Relaxed structures: amorphous SiO2/HfO2 with an oxide layer of 75% Ag and 25% Ac

Each slab has the added oxide between SiO2 below and HfO2 above. Learned potentials melted, quenched and relaxed it. DFT then relaxed only its middle, for up to 12 steps.

A slab (Ac2Ag6Hf24O102Si24), relaxed in r2SCAN:
158
Lattice="10.5 0 0 0 10.5 0 0 0 29" pbc="T T F"
O 1.678 7.81 5.276
O 2.26 10.498 5.508
O 1.025 2.388 5.718
O 9.948 6.637 5.741
O 1.518 5.007 5.774
O 4.038 8.484 5.928
O 7.526 5.428 6.047
Si 2.509 8.99 6.034
Si 1.042 6.544 6.057
Si 2.102 1.363 6.384
O 3.497 2.172 6.374
O 5.747 3.474 6.448
O 5.216 6.1 6.408
O 5.687 0.768 6.534
Si 0.705 3.779 6.493
O 9.637 4.157 6.467
Si 9.001 5.64 6.595
Si 6.244 4.941 6.894
Si 4.938 7.596 6.936
Si 4.978 2.168 6.988
O 6.199 8.6 7.208
O 2.074 9.091 7.586
O 1.365 6.654 7.656
Si 6.011 10.142 7.675
O 1.629 1.094 7.932
O 0.963 3.523 8.095
O 8.922 6.267 8.087
O 7.383 0.137 8.343
O 4.189 7.248 8.304
O 9.574 1.588 8.392
O 6.573 4.87 8.501
O 4.911 2.234 8.631
Si 1.471 7.997 8.582
Si 0.591 2.062 8.735
O 4.709 10.22 8.701
O 10.448 8.305 9.009
Si 8.236 1.189 9.211
O 7.4 2.56 9.267
Si 3.358 6.39 9.323
Si 9.328 7.175 9.369
O 3.515 4.895 9.485
Si 4.605 1.021 9.692
Si 7.055 4.023 9.792
O 2.305 7.473 9.892
O 8.034 7.871 9.985
O 0.768 1.682 10.283
O 3.202 0.973 10.45
O 8.437 4.568 10.413
O 10.113 6.416 10.582
O 8.291 0.581 10.719
O 5.7 1.135 10.872
O 5.958 4.146 10.981
Ag 3.219 3.693 11.238
O 0.515 4.014 11.227
Si 9.743 4.979 11.255
Si 1.869 1.173 11.355
O 6.389 9.249 11.362
Si 7.358 7.956 11.479
Si 6.896 0.277 11.563
O 6.489 6.617 11.631
Ag 0.022 8.5 12.126
O 1.418 10.319 12.11
Si 5.884 5.242 12.22
O 4.278 5.589 12.369
O 2.116 2.255 12.566
O 8.36 8.175 12.708
O 9.535 4.981 12.861
O 7.117 0.611 13.117
Hf 0.689 3.744 13.268
Ag 6.952 2.664 13.526
O 6.588 4.704 13.547
O 2.017 5.163 13.627
O 10.324 1.681 13.722
Si 3.421 5.951 13.735
O 3.298 7.552 13.906
Hf 1.212 0.087 14.157
Ag 8.6 5.938 14.576
Ag 4.993 0.932 14.74
O 0.012 9.203 14.652
O 3.032 10.034 14.671
O 5.434 9.054 14.805
O 4.308 5.367 14.929
Ac 7.855 9.37 14.901
Si 3.882 8.651 15.019
O 10.3 3.706 15.162
Si 10.076 2.128 15.303
O 0.931 1.369 15.926
O 8.726 1.46 15.908
O 8.115 7.3 16.151
O 5.074 2.461 16.395
Hf 5.029 4.421 16.422
Ag 0.75 7.943 16.376
O 3.511 8.123 16.494
O 6.641 4.909 17.546
O 3.645 5.029 17.635
O 6.838 10.336 17.551
O 3.252 0.637 17.688
O 9.858 5.52 17.745
O 10.191 10.312 17.715
Hf 8.068 6.458 17.884
Hf 1.385 1.126 18.029
Hf 8.542 1.099 17.956
Hf 5.125 1.146 18.075
O 9.857 2.487 18.392
O 6.177 7.531 18.548
O 7.028 2.248 18.59
O 1.224 7.939 18.602
O 1.712 2.981 18.68
Ac 3.592 7.652 18.774
Hf 10.36 4.286 19.135
O 8.674 7.989 19.074
O 4.715 2.733 19.262
Hf 3.203 4.091 19.35
Hf 10.381 9.103 19.328
Hf 6.885 9.173 19.302
Hf 6.526 3.972 19.403
O 8.36 4.955 19.748
O 5.175 10.282 19.661
O 8.506 0.007 19.77
O 1.286 0.108 19.776
O 1.56 5.276 19.833
O 4.953 5.259 19.88
O 3.237 9.218 21.442
O 6.734 9.221 21.443
O 10.237 9.224 21.441
O 3.235 3.968 21.454
O 6.737 3.968 21.455
O 10.238 3.97 21.457
O 3.236 1.245 21.637
O 6.736 1.245 21.641
O 10.236 1.249 21.639
O 3.237 6.492 21.648
O 6.738 6.493 21.647
O 10.237 6.495 21.637
Hf 1.486 0.13 21.925
Hf 4.985 0.129 21.923
Hf 8.486 0.132 21.924
Hf 1.486 5.378 21.938
Hf 4.987 5.378 21.939
Hf 8.487 5.377 21.939
Hf 3.236 2.711 23.033
Hf 6.736 2.71 23.035
Hf 10.237 2.711 23.037
Hf 3.237 7.967 23.03
Hf 6.738 7.967 23.029
Hf 10.237 7.965 23.024
O 1.488 4.004 23.41
O 4.985 4.004 23.408
O 8.485 4.004 23.411
O 1.485 9.256 23.395
O 4.984 9.258 23.396
O 8.483 9.257 23.393
O 1.486 1.561 23.456
O 4.985 1.562 23.453
O 8.486 1.562 23.457
O 1.482 6.817 23.459
O 4.987 6.817 23.462
O 8.49 6.818 23.459

A slab (Ac2Ag6Hf24O102Si24), relaxed in r2SCAN:
158
Lattice="10.5 0 0 0 10.5 0 0 0 29" pbc="T T F"
O 0.426 2.668 5.241
O 5.72 2.302 5.306
O 3.056 2.138 5.363
O 8.345 2.953 5.394
O 6.562 4.777 5.872
Si 6.883 3.196 6.001
Si 9.728 3.36 6.102
Si 4.426 1.811 6.154
Si 1.737 2.535 6.197
O 10.031 4.957 6.227
O 4.343 6.039 6.196
O 3.531 8.483 6.274
O 1.696 6.511 6.375
O 4.562 0.267 6.531
Si 3.181 6.99 6.776
Si 5.746 5.693 6.921
O 1.871 3.975 6.965
Si 0.891 5.282 7.067
O 1.403 1.349 7.273
O 6.633 6.939 7.409
Si 4.098 9.515 7.397
O 4.299 2.592 7.577
O 6.863 2.815 7.596
O 9.836 2.84 7.656
O 9.449 0.381 8.131
Si 0.095 1.511 8.229
O 5.412 4.876 8.282
O 5.341 8.984 8.286
Si 5.512 3.273 8.396
O 3.284 7.019 8.411
O 7.892 8.933 8.458
O 2.936 9.624 8.549
O 0.522 5.616 8.605
Si 6.588 8.017 8.613
Si 8.381 10.278 9.22
Si 2.747 8.23 9.379
O 7.13 0.745 9.649
O 0.724 1.509 9.681
O 1.198 7.912 9.712
O 5.685 2.896 9.939
Si 0.554 6.451 9.955
O 6.477 7.34 10.06
O 9.542 6.684 10.477
O 9.031 9.956 10.668
Si 6.383 1.681 10.761
O 3.511 8.207 10.776
O 1.341 5.58 11.125
Si 1.01 1.763 11.223
O 5.096 0.956 11.447
O 0.273 3.212 11.414
O 2.591 1.884 11.582
Si 6.253 7.152 11.652
O 0.5 0.45 12.03
O 7.316 2.169 11.976
O 5.304 5.907 12.005
Si 9.274 6.976 12.053
Si 9.688 9.979 12.147
Si 0.561 4.602 12.193
O 5.581 8.52 12.253
Si 3.956 8.557 12.28
Si 3.785 1.11 12.352
O 7.706 6.968 12.368
O 9.955 8.391 12.459
O 3.386 10.059 12.669
O 9.931 5.646 12.8
O 8.865 0.14 13.382
O 1.477 4.067 13.473
Ag 5.929 4.678 13.474
Ag 3.246 5.582 13.469
O 3.314 7.718 13.48
O 9.634 3 13.708
O 4 1.757 13.836
Hf 7.982 1.921 13.873
Si 0.562 3.015 14.498
O 6.516 3.157 14.7
O 1.128 1.586 14.899
O 6.436 0.525 15.022
O 0.747 8.544 14.965
O 7.847 8.697 15.081
Ac 2.848 9.54 15.218
Ag 0.434 6.488 15.253
Hf 5.026 2.074 15.483
O 5.197 8.67 15.63
Si 6.569 9.497 15.689
O 0.357 4.053 15.788
Ag 5.04 6.428 15.762
Ag 8.032 6.783 15.828
O 8.689 1.937 15.895
Ac 9.836 10.141 15.953
Ag 2.563 4.92 16.184
O 4.268 0.706 16.811
O 4.347 3.536 16.75
O 8.279 5.108 17.048
Hf 9.46 3.242 17.111
O 7.141 9.794 17.247
O 1.464 9.742 17.268
O 0.816 6.873 17.739
O 10.413 1.513 17.917
O 4.116 5.899 17.962
O 4.024 8.914 18.428
O 0.479 3.834 18.517
Hf 4.085 0.442 18.728
O 8.091 3.245 18.7
Hf 4.162 3.871 18.746
O 9.551 8.617 18.749
O 2.862 2.208 18.778
Hf 1.066 8.726 18.802
Hf 7.569 5.439 18.857
O 5.406 2.154 19
O 6.641 7.28 19.02
Hf 7.634 9.095 19.003
Hf 0.804 5.686 19.218
Hf 1.01 2.043 19.36
Hf 4.204 7.277 19.357
O 8.655 0.37 19.604
Hf 7.249 1.818 19.702
O 5.816 4.774 19.725
O 2.516 4.702 19.798
O 9.312 5.497 19.811
O 2.234 7.292 19.793
O 5.984 10.349 19.758
O 2.134 10.456 19.756
O 0.562 3.493 21.381
O 4.065 3.493 21.378
O 7.572 3.491 21.381
O 0.562 8.745 21.37
O 4.064 8.745 21.371
O 7.567 8.74 21.373
O 0.562 0.771 21.565
O 4.066 0.771 21.567
O 7.565 0.768 21.562
O 0.56 6.019 21.573
O 4.062 6.018 21.574
O 7.565 6.017 21.573
Hf 2.31 4.904 21.864
Hf 5.813 4.906 21.865
Hf 9.312 4.9 21.868
Hf 2.312 10.157 21.851
Hf 5.814 10.154 21.855
Hf 9.313 10.151 21.851
Hf 0.562 2.236 22.96
Hf 4.065 2.24 22.96
Hf 7.566 2.233 22.96
Hf 0.561 7.492 22.957
Hf 4.061 7.493 22.957
Hf 7.563 7.49 22.96
O 2.315 3.531 23.335
O 5.812 3.532 23.335
O 9.314 3.528 23.343
O 2.309 8.784 23.323
O 5.809 8.786 23.329
O 9.313 8.783 23.329
O 2.313 1.09 23.38
O 5.817 1.089 23.383
O 9.312 1.085 23.381
O 2.31 6.343 23.388
O 5.812 6.345 23.387
O 9.31 6.341 23.39

A slab (Ac2Ag6Hf24O102Si24), relaxed in r2SCAN:
158
Lattice="10.5 0 0 0 10.5 0 0 0 29" pbc="T T F"
O 8.34 2.939 5.166
O 9.342 5.638 5.405
O 2.795 9.296 5.596
O 0.24 7.899 5.729
O 4.373 0.968 5.754
O 0.444 3.66 5.764
Si 9.357 4.074 5.852
O 2.63 5.498 5.87
O 7.881 7.636 6.126
O 5.598 9.187 6.176
O 5.832 3.13 6.294
Si 9.432 7.019 6.273
Si 4.148 9.952 6.301
O 2.979 3.093 6.37
Si 1.805 4.212 6.495
O 5.072 6.774 6.463
Si 1.552 8.604 6.468
Si 4.413 2.364 6.602
Si 7.42 2.819 6.574
Si 6.339 7.835 6.74
Si 3.541 6.37 6.918
O 8.438 3.956 7.25
O 2.469 7.542 7.333
O 0.802 9.751 7.332
O 7.462 1.465 7.507
O 9.897 6.681 7.813
O 3.784 10.035 7.894
O 1.189 4.68 7.952
O 4.423 2.023 8.19
O 3.766 5.393 8.193
O 6.7 7.83 8.318
Si 0.62 0.262 8.571
O 9.77 1.144 8.558
O 1.883 1.278 8.572
Si 3.447 0.871 8.755
Si 0.252 5.694 8.813
Si 8.202 1.289 8.962
O 6.978 5.356 9.402
O 8.047 2.803 9.582
Si 6.284 6.854 9.594
Si 3.291 5.894 9.692
O 1.605 6.329 9.701
O 9.668 5.031 9.795
O 4.644 6.87 9.919
O 0.562 9.855 9.934
O 7.603 0.185 9.953
Si 8.157 4.367 9.992
O 3.679 0.785 10.356
O 7.089 7.516 10.801
O 3.35 4.806 10.866
Si 0.406 10.28 11.516
Si 7.808 0.264 11.596
O 5.624 3.654 11.6
O 8.099 4.24 11.611
O 1.409 1.028 11.738
Ag 10.309 6.952 11.69
O 9.405 0.311 11.816
Si 3.039 1.131 11.839
O 7.189 1.644 12.103
Si 4.143 4.06 12.081
O 3.341 2.674 12.341
Si 7.014 3.237 12.338
Si 7.116 7.893 12.376
O 7.121 9.537 12.38
O 0.64 9.003 12.477
O 3.547 0.046 12.887
O 5.771 7.274 13.022
O 8.48 7.339 13.024
O 4.284 5.051 13.366
Ag 2.4 8.302 13.446
O 7.118 3.532 13.881
Ag 8.538 5.426 14.103
Si 4.941 6.391 14.122
Ag 9.999 8.736 14.479
Ag 4.334 0.703 14.61
O 3.72 7.27 14.711
O 5.99 5.916 15.281
O 6.138 8.59 15.933
Ac 6.571 3.454 16.183
O 5.374 1.244 16.26
O 8.838 8.507 16.288
O 8.278 1.263 16.358
Ag 1.882 1.794 16.52
O 8.436 5.142 16.453
Hf 7.408 7.015 16.5
Hf 6.798 10.281 16.671
Ac 3.548 8.579 16.882
O 10.431 2.952 17.012
Si 9.412 1.742 17.462
O 1.053 7.889 17.666
O 10.214 0.388 18.002
O 2.662 0.12 18.129
O 3.032 2.962 18.121
O 6.329 6.701 18.101
Hf 9.571 4.66 18.168
O 3.368 6.679 18.217
O 5.387 10.121 18.205
O 8.429 2.881 18.29
O 5.721 2.998 18.348
O 8.993 6.775 18.301
Hf 9.727 8.794 18.299
O 7.859 9.803 18.273
Hf 4.388 1.448 18.602
O 0.84 5.093 19.053
Hf 1.708 7.085 19.443
Hf 2.042 3.468 19.729
Hf 1.465 0.282 19.762
O 0.636 2.057 19.773
Hf 4.667 6.537 19.762
Hf 7.547 6.67 19.82
O 0.619 8.88 19.847
Hf 7.035 2.948 19.898
O 8.593 4.805 20.02
Hf 6.774 10.015 19.951
O 6.065 5.155 20.14
O 5.717 1.299 20.154
O 5.957 8.117 20.151
O 8.205 1.339 20.342
O 3.126 1.506 20.291
O 3.229 5.099 20.339
O 3.248 8.12 20.275
O 8.519 8.48 20.252
O 2.001 3.196 21.941
O 7.252 3.196 21.931
O 2.002 6.695 21.942
O 7.253 6.695 21.931
O 2.001 10.198 21.942
O 7.252 10.197 21.932
O 4.527 3.191 22.137
O 9.779 3.193 22.132
O 4.527 6.691 22.135
O 9.78 6.693 22.13
O 4.526 10.192 22.137
O 9.778 10.191 22.133
Hf 3.413 1.442 22.429
Hf 8.666 1.442 22.417
Hf 3.413 4.941 22.428
Hf 8.666 4.942 22.416
Hf 3.415 8.441 22.427
Hf 8.666 8.441 22.416
Hf 0.748 3.191 23.524
Hf 6.003 3.191 23.518
Hf 0.748 6.691 23.524
Hf 6.002 6.691 23.517
Hf 0.749 10.191 23.524
Hf 6.003 10.19 23.519
O 2.043 1.445 23.901
O 4.856 1.441 23.95
O 7.296 1.444 23.889
O 10.102 1.442 23.944
O 2.043 4.942 23.9
O 4.856 4.941 23.949
O 7.295 4.944 23.887
O 10.101 4.943 23.946
O 2.043 8.444 23.898
O 4.855 8.441 23.949
O 7.295 8.443 23.886
O 10.101 8.44 23.946

A slab (Ac2Ag6Hf24O102Si24), relaxed in r2SCAN:
158
Lattice="10.5 0 0 0 10.5 0 0 0 29" pbc="T T F"
O 6.88 1.986 5.335
O 9.453 3.037 5.324
O 0.9 5.006 5.428
O 8.8 5.603 5.549
O 7.811 8.13 5.57
O 8.746 0.333 5.708
O 3.539 5.602 5.726
O 6.226 5.941 5.828
Si 8.409 1.913 5.911
Si 9.922 4.499 5.944
O 1.839 7.519 5.939
O 4.389 0.881 5.987
O 4.967 3.49 6.034
Si 2.026 5.938 6.192
Si 7.684 6.596 6.171
O 2.057 10.131 6.239
Si 5.539 1.998 6.258
Si 4.941 5.082 6.344
O 10.185 8.838 6.257
Si 8.664 9.329 6.318
Si 1.22 8.806 6.681
Si 3.386 0.126 7.029
O 8.416 2.32 7.482
O 10.035 4.465 7.573
O 3.985 9.291 7.714
O 5.978 1.661 7.803
O 1.813 5.718 7.793
O 7.998 6.759 7.786
O 8.048 9.364 7.838
O 4.933 5.23 7.948
O 3.024 1.074 8.272
O 1.264 8.725 8.303
O 1.68 3.224 8.37
Si 0.859 4.606 8.487
O 5.887 7.891 8.497
Si 7.259 2.281 8.597
Si 7.469 8.053 8.638
Si 4.512 8.521 9.016
Si 2.808 2.366 9.152
O 6.731 3.674 9.2
Si 5.25 4.412 9.323
O 4.122 3.233 9.456
O 3.538 7.337 9.578
O 7.932 1.345 9.761
Si 0.558 8.786 9.76
O 0.48 4.849 10.026
O 10.143 7.454 10.03
O 10.146 10.141 9.963
O 7.774 8.257 10.207
O 4.634 9.521 10.258
Si 9.2 0.799 10.61
O 2.268 1.753 10.553
O 5.261 5.285 10.65
O 1.711 8.691 10.918
Si 2.877 7.547 11.031
O 10.165 2.022 11.055
Si 8.887 7.413 11.096
Ag 6.24 10.345 11.237
Si 1.087 5.063 11.493
O 2.326 6.073 11.467
O 8.088 6.155 11.616
Si 1.176 2.106 11.658
O 8.414 0.269 11.964
O 1.509 3.626 12.141
O 3.815 7.91 12.33
O 9.378 8.381 12.318
O 10.499 5.655 12.51
Ac 5.952 6.256 12.56
O 1.338 1.062 12.868
Si 8.759 9.624 13.115
Ag 4.95 2.348 13.803
O 7.373 9.25 13.837
Hf 3.61 9.33 13.776
O 4.919 0.267 14.008
O 5.052 4.467 13.995
Si 10.047 5.233 13.998
O 9.841 10.263 14.122
O 9.379 3.763 14.24
Si 0.81 0.453 14.302
Ag 2.955 4.606 14.388
Ag 7.76 2.401 14.509
O 9.078 6.405 14.538
O 1.907 9.809 14.623
O 0.882 4.972 14.953
O 4.671 8.4 15.046
O 0.702 1.643 15.356
Hf 6.232 9.693 15.446
O 7.059 0.955 15.889
Ag 5.749 4.013 15.942
Hf 10.302 3.256 16.143
O 7.34 8.216 16.415
Ag 2.014 6.183 16.486
Hf 8.896 6.821 16.469
O 9.158 4.913 16.958
O 0.029 7.608 17.067
O 9.082 2.199 17.297
O 1.274 3.646 17.432
O 5.705 10.274 17.69
O 6.362 3.251 17.806
Hf 7.3 1.319 17.926
O 5.341 7.228 18.161
Hf 6.98 8.356 18.449
O 8.358 10.037 18.407
O 2.156 7.05 18.488
O 8.525 7.012 18.665
Hf 0.255 7.249 19.034
O 3.472 2.135 19.094
Hf 1.909 3.532 19.217
Hf 5.052 3.589 19.345
Ac 8.585 4.254 19.309
O 3.478 4.882 19.284
Hf 4.515 0.137 19.392
Hf 3.894 7.142 19.418
Hf 9.839 0.436 19.491
O 3.398 9.081 19.544
O 8.455 1.807 19.677
O 5.914 1.724 19.838
O 0.748 1.901 19.832
O 0.567 5.251 19.806
O 0.371 9.054 19.823
O 6.224 5.115 19.929
O 6.008 9.135 19.984
O 4.667 0.133 21.518
O 9.916 0.131 21.515
O 4.666 3.631 21.519
O 9.915 3.626 21.51
O 4.666 7.131 21.517
O 9.914 7.129 21.511
O 1.947 0.129 21.709
O 7.197 0.135 21.713
O 1.946 3.632 21.706
O 7.195 3.633 21.712
O 1.945 7.13 21.71
O 7.195 7.134 21.718
Hf 0.831 1.88 21.991
Hf 6.081 1.883 22.002
Hf 0.833 5.379 21.992
Hf 6.083 5.383 22.003
Hf 0.833 8.88 21.994
Hf 6.084 8.884 22
Hf 3.419 0.13 23.101
Hf 8.67 0.133 23.101
Hf 3.417 3.63 23.101
Hf 8.671 3.63 23.099
Hf 3.42 7.129 23.102
Hf 8.673 7.131 23.102
O 2.274 1.883 23.517
O 4.717 1.88 23.478
O 7.526 1.884 23.526
O 9.969 1.881 23.471
O 2.274 5.38 23.523
O 4.718 5.382 23.477
O 7.528 5.381 23.528
O 9.969 5.378 23.467
O 2.275 8.881 23.524
O 4.717 8.88 23.474
O 7.527 8.887 23.528
O 9.969 8.876 23.47

A slab (Ac2Ag6Hf24O102Si24), relaxed in r2SCAN:
158
Lattice="10.5 0 0 0 10.5 0 0 0 29" pbc="T T F"
O 8.882 0.385 5.115
O 0.942 1.291 5.209
O 3.593 0.827 5.342
O 0.524 9.231 5.338
O 6.196 0.616 5.428
O 0.556 6.672 5.57
Si 10.387 0.167 5.695
O 7.774 2.646 5.908
O 2.601 3.229 5.851
Si 7.65 1.052 5.961
Si 2.325 1.642 5.951
O 9.667 4.363 6.067
O 2.803 8.039 6.074
Si 1.197 8.036 6.191
Si 4.857 0.524 6.326
O 7.023 5.058 6.331
O 5.389 7.23 6.257
Si 0.125 5.529 6.636
Si 8.195 3.984 6.687
O 4.294 5.002 6.662
Si 5.708 5.776 6.919
Si 4.173 8.086 6.935
O 4.696 9.592 7.027
Si 2.924 4.26 7.066
O 10.269 0.291 7.306
O 1.544 5.079 7.296
O 7.701 0.554 7.513
O 2.305 1.253 7.555
O 4.858 1.587 7.584
O 9.619 6.216 7.73
O 0.794 8.129 7.788
O 8.791 8.791 8.21
Si 8.999 10.402 8.216
O 8.339 3.732 8.284
O 3.883 7.493 8.429
Si 3.509 1.893 8.461
O 3.242 3.494 8.471
O 5.988 5.991 8.507
Si 9.894 7.629 8.466
Si 4.788 6.601 9.466
O 9.384 0.484 9.687
O 3.602 1.276 9.935
Si 8.301 3.895 9.892
O 3.8 5.491 10.131
O 10.061 7.489 10.066
O 6.752 9.709 10.137
Ag 6.581 1.247 10.3
O 9.639 3.067 10.382
O 8.504 5.415 10.417
O 6.933 3.322 10.498
O 1.147 1.319 10.719
Si 10.038 1.553 10.718
O 5.405 7.44 10.669
Si 9.045 6.747 11.135
Si 6.471 8.57 11.194
Ag 1.05 9.447 11.236
Si 2.693 1.635 11.26
O 2.853 3.243 11.422
Si 3.307 4.784 11.497
O 7.844 7.712 11.568
O 2.052 5.582 12.132
O 9.525 1.184 12.201
O 10.013 6.402 12.379
O 3.031 0.706 12.494
O 4.616 4.844 12.496
O 5.783 9.141 12.567
Ag 6.861 3.331 12.695
Si 1.03 6.568 12.919
O 1.601 8.08 12.863
Ag 6.711 0.473 13.043
Si 9.367 1.22 13.813
Si 4.739 5.432 13.993
Ac 3.837 9.383 13.988
O 7.93 1.924 14.184
O 4.019 6.867 14.213
O 9.238 10.136 14.243
O 6.307 5.574 14.357
O 0.943 6.062 14.499
O 0.111 1.926 14.558
Ag 0.553 9.09 14.854
O 3.839 4.503 14.989
O 7.143 8.165 15.002
O 8.623 5.943 15.299
Si 7.157 6.593 15.372
Hf 2.598 6.334 15.673
O 2.369 8.329 15.736
Ag 6.954 3.043 15.929
Hf 8.309 9.498 15.954
O 4.548 1.843 16.109
O 1.422 4.086 16.304
Hf 10.212 5.481 16.35
Hf 0.263 2.217 16.521
O 4.503 9.588 16.491
O 9.619 0.568 16.763
Hf 3.539 3.434 16.778
O 9.344 3.628 16.839
O 6.453 6.505 16.84
O 9.29 8.211 16.976
O 1.26 6.564 17.223
O 7.203 0.051 17.31
O 3.573 5.531 17.304
Hf 5.229 0.53 17.404
O 2.093 1.881 17.479
O 5.487 3.82 17.477
O 9.511 5.823 18.207
Ac 2.394 9.088 18.204
Hf 5.537 5.593 18.27
Hf 8.902 0.406 18.759
O 10.306 2.036 18.773
Hf 9.083 3.921 18.94
O 0.068 9.67 18.912
O 3.982 0.375 18.978
Hf 2.148 5.766 19.024
Hf 9.681 7.796 18.995
O 3.305 3.743 19.058
O 3.843 7.131 19.088
O 7.791 2.148 19.265
O 7.352 5.081 19.268
Hf 1.696 2.485 19.393
O 0.752 4.238 19.403
O 8.032 9.073 19.398
O 1.05 7.288 19.628
O 5.448 9.059 20.441
O 5.31 5.556 20.457
O 5.341 2.074 20.552
O 8.827 0.421 20.938
O 8.844 7.165 20.871
Hf 4.457 0.26 21.029
O 2.842 2.019 21.008
O 8.852 3.851 20.952
O 2.894 5.528 21.026
O 3.005 9.087 21.038
Hf 4.422 3.783 21.068
Hf 4.402 7.406 21.061
Hf 7.316 2.058 21.306
Hf 7.316 5.561 21.305
Hf 7.316 9.059 21.308
O 6.426 0.308 21.931
O 6.428 3.809 21.923
O 6.425 7.309 21.932
O 0.401 2.049 21.962
O 0.401 5.554 21.965
O 0.4 9.053 21.973
Hf 9.838 0.307 22.678
Hf 9.84 3.807 22.665
Hf 9.838 7.307 22.674
O 3.481 3.809 22.85
O 3.478 0.305 22.851
Hf 2.152 2.054 22.898
Hf 2.153 5.555 22.9
O 3.482 7.307 22.862
Hf 2.153 9.053 22.904
O 8.624 2.056 23.025
O 8.622 5.551 23.02
O 8.621 9.053 23.031
O 1.113 0.307 23.747
O 1.113 3.802 23.738
O 1.112 7.301 23.745

A slab (Ac2Ag6Hf24O102Si24), relaxed in r2SCAN:
158
Lattice="10.5 0 0 0 10.5 0 0 0 29" pbc="T T F"
O 8.595 2.858 5.356
O 0.786 3.398 5.532
O 10.207 0.818 5.62
O 5.875 2.416 5.677
O 2.65 5.409 5.694
O 3.262 2.797 5.831
O 3.583 8.041 5.904
O 1.741 9.798 5.896
Si 10.053 2.413 5.958
O 4.184 0.282 6.116
Si 2.167 3.931 6.235
Si 7.246 3.088 6.257
O 9.866 8.601 6.314
Si 4.482 1.883 6.361
Si 0.245 10.005 6.43
O 7.181 4.684 6.54
O 5.073 6.066 6.468
Si 3.532 6.531 6.508
O 7.477 7.368 6.506
Si 3.209 9.513 6.492
Si 6.567 6.095 7.043
Si 8.673 8.107 7.338
O 10.048 2.59 7.568
O 7.49 2.323 7.666
O 2.063 4.099 7.87
O 4.572 2.184 7.95
O 2.935 6.519 8.029
O 0.291 10.341 8.02
O 3.147 9.309 8.094
O 8.343 9.506 8.133
Si 8.811 2.454 8.588
O 8.938 7.068 8.607
O 6.499 6.269 8.664
Ag 6.078 9.431 8.839
Si 2.335 5.307 8.94
Si 9.527 10.202 9.03
O 9.007 1.146 9.506
Si 4.215 1.67 9.49
O 8.658 3.673 9.603
O 2.895 0.675 9.654
Si 7.646 6.895 9.687
Si 3.062 9.526 9.682
O 3.675 5.086 9.802
O 1.152 5.955 9.849
O 5.465 0.889 10.192
O 1.866 8.577 10.155
O 7.138 8.21 10.338
O 9.787 9.361 10.332
O 6.127 3.985 10.38
O 3.829 2.798 10.568
O 4.335 9.217 10.651
Si 4.586 4.217 10.784
Si 7.69 4.167 10.823
O 8.005 5.773 10.852
Si 1.466 7.19 10.905
Si 5.116 10.416 11.553
O 2.646 6.646 11.796
Ag 1.889 1.189 11.89
O 0.256 7.627 11.883
Si 9.995 9.093 11.916
O 8.021 3.397 12.189
O 6.578 10.187 12.2
Ag 9.439 1.728 12.261
O 4.515 4.842 12.264
O 0.137 10.399 12.579
O 4.133 0.47 12.658
O 8.659 8.668 12.745
Si 3.656 6.093 12.906
Ag 8.826 6.268 13.168
O 4.623 7.315 13.241
Si 7.462 9.567 13.412
O 2.282 2.426 13.678
Ag 6.938 2.71 14.059
O 2.803 5.472 14.121
O 8.147 0.25 14.29
O 10.133 4.843 14.284
O 6.634 8.577 14.336
Hf 1.464 3.957 14.448
Si 5.193 7.875 14.675
Ac 3.318 0.625 15.111
O 4.197 8.943 15.306
Ag 4.681 4.212 15.37
O 0.053 2.513 15.452
O 5.543 6.527 15.487
Hf 9.625 0.807 15.592
O 0.658 10.117 15.725
Hf 9.04 4.165 15.835
O 7.87 2.558 16.148
O 4.976 2.101 16.21
O 7.899 5.638 16.19
O 2.018 4.002 16.299
Hf 6.38 6.348 17.332
O 2.094 1.055 17.538
O 10.136 4.337 17.542
O 9.78 0.792 17.594
Ac 1.705 6.24 17.627
O 10.375 8.063 17.614
O 6.52 8.376 17.649
Hf 6.212 2.476 17.739
O 5.819 4.445 17.707
O 4.219 6.412 17.697
Hf 1.244 2.79 17.83
Hf 1.021 9.817 17.8
O 6.969 0.595 18.16
O 2.574 8.654 18.19
O 2.539 3.875 18.743
Si 6.652 9.589 18.683
O 8.114 6.204 18.821
O 8.014 2.848 19.02
Hf 9.144 4.513 19.32
Hf 4.311 4.667 19.26
Hf 4.075 7.775 19.264
Hf 9.334 7.794 19.257
Hf 8.907 1.008 19.354
O 8.069 9.47 19.511
O 0.033 2.651 19.59
O 5.289 2.828 19.555
O 0.109 9.815 19.648
O 0.037 6.163 19.693
O 5.576 6.307 19.737
O 5.376 9.514 19.658
O 2.866 6.297 19.767
O 9.491 0.978 21.349
O 9.486 4.477 21.35
O 4.241 0.972 21.355
O 4.237 4.475 21.352
O 4.239 7.975 21.355
O 9.489 7.969 21.352
O 6.768 0.972 21.541
O 6.764 4.472 21.542
O 6.766 7.972 21.543
O 1.516 0.97 21.551
O 1.514 4.472 21.555
O 1.516 7.966 21.553
Hf 0.402 2.721 21.836
Hf 5.651 2.721 21.833
Hf 0.4 6.219 21.842
Hf 5.65 6.222 21.832
Hf 0.404 9.719 21.835
Hf 5.65 9.722 21.837
Hf 2.987 0.969 22.94
Hf 8.238 0.972 22.932
Hf 2.988 4.469 22.941
Hf 8.235 4.471 22.933
Hf 2.988 7.968 22.942
Hf 8.235 7.97 22.934
O 4.281 2.721 23.306
O 9.529 2.724 23.305
O 4.284 6.222 23.309
O 9.529 6.221 23.314
O 4.281 9.724 23.312
O 9.529 9.724 23.302
O 1.839 2.72 23.367
O 7.087 2.721 23.359
O 1.841 6.219 23.373
O 7.088 6.222 23.358
O 1.839 9.718 23.365
O 7.089 9.722 23.36
